Relaxed surfaces of BNAlP (P3m1)

Miller indices refer to the conventional cell with roughly a = 3.1 Å, c = 5.1 Å. A slab's termination, or an adsorbate's site, needn't be the most stable one. Unless it was free, the lattice is the bulk crystal's, which may come from another functional.

A (10-10) slab (6 Al, 6 B, 6 N and 6 P atoms), relaxed in r2SCAN with the first 8 atoms held:
24
Lattice="3.1603 0 0 0 5.307 0 0 0 28.5168" pbc="T T F"
B 1.58 0.004 12.434
N 1.58 1.607 12.434
Al 0 2.151 13.346
P 0 4.554 13.346
B 0 0.004 15.171
N 0 1.607 15.171
Al 1.58 2.151 16.083
P 1.58 4.554 16.083
N 1.58 1.573 7.185
B 1.58 0.194 7.306
P 0 4.536 7.799
Al 0 2.187 7.868
B 0 0.033 9.713
N 0 1.601 9.73
Al 1.58 2.148 10.611
P 1.58 4.552 10.596
N 1.58 1.608 17.902
B 1.58 5.306 17.918
Al 0 2.169 18.785
P 0 4.573 18.854
N 0 1.632 20.635
B 0 5.305 20.707
Al 1.58 2.327 21.38
P 1.58 4.699 21.742

A (11-20) slab (7 Al, 7 B, 7 N and 7 P atoms), relaxed in r2SCAN:
28
Lattice="5.307 0 0 0 5.4738 0 0 0 23.4009" pbc="T T F"
P 4.645 1.733 6.698
Al 2.352 1.94 7.16
B 0.111 3.425 7.233
N 1.513 3.548 7.165
B 5.305 0.939 8.47
P 4.516 4.596 8.497
N 1.588 0.926 8.554
Al 2.129 4.593 8.559
P 4.525 1.848 10.083
Al 2.113 1.864 10.139
N 1.565 3.683 10.148
B 5.282 3.679 10.12
N 1.565 0.946 11.7
B 5.27 0.947 11.7
Al 2.116 4.601 11.7
P 4.513 4.595 11.7
P 4.525 1.848 13.318
Al 2.113 1.864 13.262
N 1.565 3.683 13.253
B 5.282 3.679 13.281
N 1.588 0.926 14.847
Al 2.129 4.593 14.841
B 5.305 0.939 14.931
P 4.516 4.596 14.904
Al 2.352 1.94 16.241
B 0.111 3.425 16.168
N 1.513 3.548 16.236
P 4.645 1.733 16.703

A (20-21) slab (8 Al, 8 B, 8 N and 8 P atoms), relaxed in r2SCAN with the first 13 atoms held:
32
Lattice="3.1603 0 0 1.5801 10.9613 0 0 0 24.6154" pbc="T T F"
P 3.16 9.093 10.305
B 3.16 4.231 10.935
Al 1.58 0.944 11.03
N 3.16 5.784 11.336
P 1.58 3.271 11.63
B 3.16 9.37 12.26
Al 1.58 6.083 12.355
N 3.16 10.923 12.661
P 1.58 8.41 12.955
B 1.58 3.548 13.586
Al 3.16 0.261 13.68
N 1.58 5.101 13.986
P 3.16 2.587 14.28
B 3.16 10.808 7.385
N 1.58 1.209 7.524
P 1.58 9.585 7.616
Al 3.16 1.597 8.356
B 1.58 4.973 8.675
P 3.16 3.903 8.912
N 1.58 6.33 8.897
B 1.58 10.085 9.579
Al 3.16 6.814 9.676
N 3.16 0.633 10.04
B 1.58 8.655 14.91
Al 3.16 5.433 15.037
N 1.58 10.224 15.275
P 3.16 7.822 15.773
B 3.16 2.686 16.22
Al 3.16 10.322 16.234
N 3.16 4.287 16.594
P 1.58 1.751 17.055
Al 1.58 4.048 17.583

A (01-13) slab (14 Al, 14 B, 14 N and 14 P atoms), relaxed in r2SCAN with the first 24 atoms held:
56
Lattice="6.3206 0 0 -1.5801 9.7765 0 0 0 23.3665" pbc="T T F"
P 0 8.602 9.931
P 3.16 8.602 9.931
B 1.58 0.768 10.286
B 4.74 0.768 10.286
N 0 3.937 10.425
N 3.16 3.937 10.425
Al 1.58 4.999 10.464
Al 4.74 4.999 10.464
P 0 1.124 11.417
P 3.16 1.124 11.417
B 0 3.067 11.772
B 3.16 3.067 11.772
N 1.58 6.236 11.911
N 4.74 6.236 11.911
Al 0 7.297 11.949
Al 3.16 7.297 11.949
P 1.58 3.422 12.903
P 4.74 3.422 12.903
B 1.58 5.365 13.258
B 4.74 5.365 13.258
N 0 8.534 13.397
N 3.16 8.534 13.397
Al 1.58 9.596 13.435
Al 4.74 9.596 13.435
P -0.44 3.874 6.845
P 3.604 3.872 6.847
N 1.576 9.249 7.53
N 4.744 9.274 7.521
B -0.059 5.477 7.707
B 3.22 5.476 7.709
Al 4.738 0.249 7.775
Al 1.582 0.27 7.763
P 1.58 6.23 8.331
P 4.741 6.373 8.385
B 1.579 8.3 8.716
B 4.742 8.339 8.733
N 1.582 1.728 8.945
Al -0.021 2.74 8.941
Al 3.182 2.742 8.943
N 4.739 1.679 8.986
P 0.003 5.808 14.408
P 3.158 5.774 14.385
B 3.16 7.699 14.792
B 0 7.78 14.814
N -0.051 1.035 14.93
N 3.212 1.035 14.931
Al 1.58 2.014 15.03
Al 4.741 2.155 14.959
B 3.849 0.002 15.814
B 5.633 0.002 15.813
P 1.587 8.027 15.996
P 4.734 8.027 15.995
Al 0.013 4.205 16.116
Al 3.148 4.201 16.124
N 1.58 3.354 16.288
N 4.741 3.413 16.292
